Relaxed surfaces of Pr2YNa3O6 (C2/c)

Miller indices refer to the conventional cell with roughly a = 6.8 Å, b = 41.1 Å, c = 6.1 Å, beta = 124.0°. A slab's termination, or an adsorbate's site, needn't be the most stable one. Unless it was free, the lattice is the bulk crystal's, which may come from another functional.

A (001) slab (24 Na, 48 O, 16 Pr and 8 Y atoms), relaxed in r2SCAN+rVV10:
96
Lattice="6.7661 0 0 -3.3831 20.4427 0 0 0 23.8408" pbc="T T F"
O -0.649 17.908 7.943
O 6.024 0.901 8.035
O -0.625 4.158 8.014
Pr 0.86 6.015 7.993
O 2.55 7.659 8.009
Pr 4.176 9.305 8.034
Na 0.883 12.642 7.996
Pr 0.776 16.085 8.026
Pr 0.935 19.701 7.984
Na 4.297 2.678 8.053
O 2.754 11.161 8.055
O -0.882 14.426 8.083
Na -2.468 19.485 8.137
Y 0.803 2.464 8.18
Na 4.269 5.824 8.183
Na 0.891 9.488 8.234
Y 4.257 12.868 8.151
O 2.583 14.407 8.233
Na -2.508 16.285 8.189
O 2.557 0.908 8.25
O 2.422 4.195 8.262
O -0.835 7.645 8.308
O -0.966 11.166 8.252
O 2.475 17.895 8.307
O 0.812 6.016 10.33
O 4.223 12.816 10.333
O 0.944 16.226 10.324
O 0.923 19.576 10.301
O 0.939 2.515 10.354
O 4.346 9.289 10.351
Na 5.922 0.942 10.518
Na 5.915 4.149 10.519
Na 2.531 7.741 10.465
Na 2.523 10.995 10.517
Na -0.873 14.581 10.53
Na -0.854 17.804 10.465
Pr 2.578 0.754 10.635
Pr 2.538 4.323 10.644
Y -0.844 7.591 10.571
Pr 2.484 14.406 10.636
Y 2.538 17.955 10.579
Pr -0.864 11.153 10.652
O 4.279 5.994 10.765
O 0.711 9.316 10.76
O -2.686 16.237 10.792
O -2.574 19.54 10.79
O 4.158 2.542 10.969
O 0.818 12.782 10.994
O -0.849 7.661 12.847
O 2.578 17.901 12.872
O 2.655 4.206 13.049
O 2.543 0.903 13.051
O -0.742 11.127 13.081
O 2.457 14.448 13.076
Pr 4.251 6.037 13.205
Pr 0.834 9.29 13.189
Pr -2.568 16.12 13.197
Pr -2.608 19.689 13.205
Y 4.198 2.488 13.262
Na 0.843 5.862 13.311
Na 4.213 9.448 13.323
Y 0.813 12.852 13.27
Na 0.821 16.294 13.321
Na 0.814 19.501 13.323
Na 0.823 2.639 13.376
Na 4.204 12.702 13.376
O 5.812 0.867 13.539
O 5.792 4.217 13.517
O 2.513 7.626 13.508
O 2.39 11.153 13.49
O -0.842 14.426 13.511
O -0.969 17.927 13.487
O 4.26 2.547 15.534
O 0.804 12.798 15.533
O 4.152 6.036 15.607
O 0.936 9.277 15.589
Na -0.922 10.955 15.607
O -2.452 16.248 15.579
O -2.588 19.535 15.59
Na 2.438 0.958 15.704
Na 2.477 4.158 15.652
Y 2.479 7.574 15.69
Na 2.467 14.618 15.658
Y -0.833 17.978 15.661
Pr 5.96 4.358 15.815
O 0.851 6.016 15.758
Na -0.913 7.801 15.845
O 3.982 9.281 15.786
Pr 2.559 11.137 15.807
O 4.186 12.783 15.832
Pr -0.89 14.428 15.848
O 0.594 16.284 15.827
Na 2.439 17.765 15.788
O 0.711 19.542 15.806
Pr 5.801 0.741 15.856
O 0.618 2.535 15.898

A (021) slab (36 Na, 72 O, 24 Pr and 12 Y atoms), relaxed in r2SCAN+rVV10:
144
Lattice="6.7661 0 0 0.0101 21.0791 0 0 0 30.6275" pbc="T T F"
O 2.58 3.556 7.811
Pr 1.036 5.154 7.947
O 0.656 15.718 8.246
Na 4.19 4.973 8.303
O 2.493 6.697 8.459
O 5.895 6.457 8.64
Na 2.481 16.985 8.568
Y 6.062 17.298 8.63
O 4.19 18.465 8.678
Pr 4.222 8.223 8.87
O 0.813 18.723 9.095
Na 0.923 8.353 9.151
Pr 2.677 20.249 9.179
O 2.751 9.938 9.354
O 5.811 9.886 9.535
Na 6.063 20.509 9.473
O 1.057 0.858 9.656
Na 0.882 11.357 9.655
O 4.216 0.793 9.925
Pr 2.552 2.597 9.887
Y 4.253 11.565 9.891
O 0.799 4.372 10.118
Na 6.007 2.377 10.241
O 5.858 13.044 10.239
O 2.583 12.995 10.312
Pr 0.803 14.624 10.256
O 4.32 4.267 10.614
O 6.012 16.555 10.66
Y 5.954 5.831 10.846
Na 4.263 14.756 10.842
Na 2.555 6.007 10.886
O 4.37 7.539 11.069
O 2.468 16.336 11.191
Na 4.253 17.957 11.33
Pr 0.934 18.14 11.446
O 2.672 19.772 11.443
O 0.714 7.463 11.471
Na 2.526 9.149 11.754
Pr 5.897 9.268 11.866
O 5.921 19.726 11.946
Na 0.883 0.418 12.041
O 4.205 10.938 11.99
Y 4.224 0.237 12.139
O 2.691 1.942 12.363
O 0.815 10.749 12.561
Pr 2.431 12.452 12.638
Na 5.902 12.63 12.617
O 5.807 1.848 12.706
O 0.949 14.27 12.841
Pr 4.219 3.667 12.94
Na 0.873 3.457 13.029
O 5.957 5.304 13.065
O 4.08 14.142 13.238
Na 5.929 15.687 13.393
Y 2.513 15.822 13.441
O 2.541 5.179 13.661
O 0.891 17.445 13.721
Pr 0.85 6.825 13.813
Na 4.23 6.95 13.973
O 4.189 17.344 14.003
O 6.007 8.627 14.198
Pr 5.898 19.031 14.252
Na 2.536 19.156 14.433
O 4.292 20.803 14.373
O 2.392 8.585 14.469
Na 4.184 10.136 14.68
Y 0.804 10.269 14.768
Na 2.519 1.215 14.985
O 2.458 11.835 15.023
O 0.759 20.653 14.966
Pr 5.904 1.382 15.086
O 4.2 3.075 15.323
O 5.909 11.736 15.305
Pr 4.205 13.429 15.541
O 0.885 2.976 15.604
Na 0.823 13.596 15.643
O 2.594 15.238 15.661
Y 2.538 4.542 15.859
Na 5.925 4.675 15.948
O 0.951 6.226 16.159
Na 0.817 16.735 16.195
O 5.827 15.088 16.254
O 4.102 6.185 16.43
Pr 4.221 16.86 16.376
O 5.93 18.547 16.624
Na 5.878 7.861 16.655
Pr 2.493 7.986 16.814
O 2.462 18.446 16.907
O 0.801 9.632 16.966
Y 0.84 20.068 17.187
Na 4.19 20.203 17.234
O 6.029 0.669 17.389
O 4.152 9.508 17.563
Na 2.469 11.355 17.599
Pr 5.889 11.144 17.688
O 2.394 0.542 17.787
O 4.302 12.963 17.921
Na 4.207 2.181 18.011
Pr 0.911 2.36 17.989
O 2.527 4.062 18.066
O 0.652 12.869 18.265
Y 5.885 14.575 18.488
O 5.904 3.873 18.638
Na 2.459 14.393 18.586
O 4.198 16.165 18.682
Pr 4.212 5.543 18.761
Na 0.816 5.662 18.874
O 2.629 7.348 19.157
O 0.681 16.119 19.185
Pr 2.419 17.751 19.181
Na 5.865 17.934 19.297
O 0.885 19.554 19.436
O 5.739 7.273 19.558
Na 0.788 8.804 19.741
Na 5.845 0.055 19.786
Y 4.155 8.981 19.782
O 5.789 10.544 20.014
O 4.107 19.336 19.968
O 0.759 1.817 20.316
Pr 2.54 0.188 20.372
O 4.25 1.768 20.389
Na 4.101 12.434 20.387
O 2.543 10.44 20.509
Y 5.856 3.247 20.737
Pr 0.79 12.215 20.741
O 5.892 14.018 20.702
Na 2.461 3.454 20.973
O 2.286 13.953 20.972
O 4.298 4.925 21.092
Na 4.056 15.382 21.154
O 0.592 4.874 21.273
Pr 0.676 15.642 21.448
Na 2.42 6.458 21.477
O 2.54 17.167 21.533
Pr 5.887 6.589 21.758
O 5.929 17.426 21.95
O 4.214 8.355 21.988
Y 4.057 18.593 21.998
Na 0.872 18.905 22.06
O 0.85 8.115 22.169
Na 5.918 9.838 22.325
O 2.696 20.173 22.381
Pr 2.306 9.658 22.681
O 0.763 11.256 22.817

A (001) slab (36 Na, 72 O, 24 Pr and 12 Y atoms), relaxed in r2SCAN+rVV10 with the first 50 atoms held:
144
Lattice="6.7661 0 0 -3.3831 20.4427 0 0 0 28.9812" pbc="T T F"
O 0.829 12.792 10.92
O -0.859 7.651 12.92
O 2.606 17.903 12.931
O 2.556 0.9 13.041
O 2.645 4.202 13.035
O -0.738 11.14 13.058
O 2.492 14.421 13.063
Y 4.211 2.487 13.206
Na 0.828 2.651 13.206
Na 0.828 5.866 13.206
Pr 4.211 6.033 13.206
Pr 0.828 9.294 13.206
Na 4.211 9.461 13.206
Na 4.211 12.683 13.206
Y 0.828 12.846 13.206
Pr -2.555 16.119 13.206
Na 0.828 16.288 13.206
Na 0.828 19.493 13.206
Pr -2.555 19.669 13.206
O -0.835 14.421 13.348
O 5.866 0.9 13.37
O 5.777 4.202 13.376
O 2.394 11.14 13.353
O 2.515 7.651 13.491
O -0.95 17.903 13.48
O 4.293 2.54 15.501
O 0.827 12.792 15.491
O 4.178 6.021 15.633
O 0.948 9.302 15.628
O -2.434 16.241 15.605
O -2.524 19.543 15.611
Pr 5.898 0.773 15.776
Na 2.514 0.95 15.776
Na 2.514 4.154 15.776
Pr 5.898 4.324 15.776
Y 2.514 7.596 15.776
Na -0.869 7.759 15.776
Na -0.869 10.981 15.776
Pr 2.514 11.149 15.776
Pr -0.869 14.41 15.776
Na 2.514 14.577 15.776
Na 2.514 17.792 15.776
Y -0.869 17.956 15.776
O 0.851 6.021 15.918
O 4.081 9.302 15.923
O 0.697 16.241 15.947
O 0.787 19.543 15.94
O 0.736 2.54 16.051
O 4.202 12.792 16.061
O 2.514 7.651 18.061
O -0.65 4.169 8.031
Pr 0.832 6.023 8.013
O 2.527 7.665 8.025
Na 0.885 12.653 8.038
O -0.655 17.911 7.959
Pr 0.93 19.706 8.006
O 6.01 0.902 8.051
Na 4.279 2.678 8.095
Pr 4.153 9.309 8.061
O 2.747 11.168 8.073
O -0.886 14.432 8.099
Pr 0.763 16.089 8.052
Na -2.477 19.488 8.142
O 2.537 0.91 8.25
Y 0.77 2.473 8.196
Na 4.25 5.832 8.19
Na 0.881 9.491 8.237
O -0.975 11.161 8.24
Y 4.257 12.871 8.155
O 2.59 14.421 8.23
Na -2.512 16.291 8.197
O 2.394 4.204 8.258
O -0.857 7.65 8.341
O 2.469 17.904 8.33
O 4.23 12.814 10.342
O 0.915 19.574 10.333
O 0.925 2.527 10.374
O 0.794 6.023 10.36
O 4.339 9.296 10.385
O 0.949 16.237 10.356
Na 2.512 7.752 10.498
Na -0.858 17.802 10.483
Pr 2.558 0.757 10.619
Na 5.915 0.942 10.601
Na 5.905 4.16 10.584
Pr 2.535 4.333 10.625
Y -0.86 7.594 10.598
Na 2.529 11.002 10.578
Pr -0.845 11.151 10.627
Pr 2.505 14.418 10.622
Na -0.865 14.579 10.591
Y 2.545 17.961 10.593
O 4.257 6.015 10.777
O 0.692 9.302 10.779
O 4.074 16.254 10.799
O -2.568 19.529 10.796
O 4.129 2.548 10.921
O -0.786 17.895 18.06
O 5.91 0.913 18.185
O 6.035 4.189 18.183
O 2.65 11.141 18.202
O -0.915 14.428 18.204
Y 0.798 2.481 18.388
Na 4.208 5.864 18.39
Pr 0.838 6.025 18.359
Pr 4.188 9.291 18.354
Na 0.814 9.441 18.404
Y 4.203 12.849 18.384
Pr 0.807 16.11 18.356
Na -2.562 16.282 18.397
Na -2.572 19.501 18.38
Pr 0.784 19.686 18.362
Na 4.201 2.64 18.498
Na 0.831 12.69 18.484
O 2.427 0.869 18.648
O 2.393 4.205 18.625
O -0.888 7.629 18.639
O -0.996 11.146 18.596
O 2.548 14.42 18.621
O 2.418 17.916 18.607
O 4.2 12.793 20.641
O 0.873 2.539 20.651
O 4.317 9.282 20.741
Na 2.462 10.952 20.745
O 0.948 16.239 20.723
O 0.805 19.533 20.732
Na 5.82 0.954 20.839
Na 5.854 4.152 20.784
O 0.753 6.022 20.752
Y -0.915 7.572 20.827
Na -0.908 14.611 20.792
Y 2.572 17.97 20.785
Pr 2.579 4.354 20.929
O 4.229 6.011 20.882
Na 2.458 7.79 20.943
O 0.596 9.275 20.908
Pr -0.811 11.134 20.92
Na -0.936 17.764 20.886
O -2.667 19.541 20.93
Pr 2.413 0.737 20.975
O 3.998 2.532 21.022
O 0.815 12.778 20.956
Pr 2.511 14.42 20.968
O 3.992 16.274 20.95
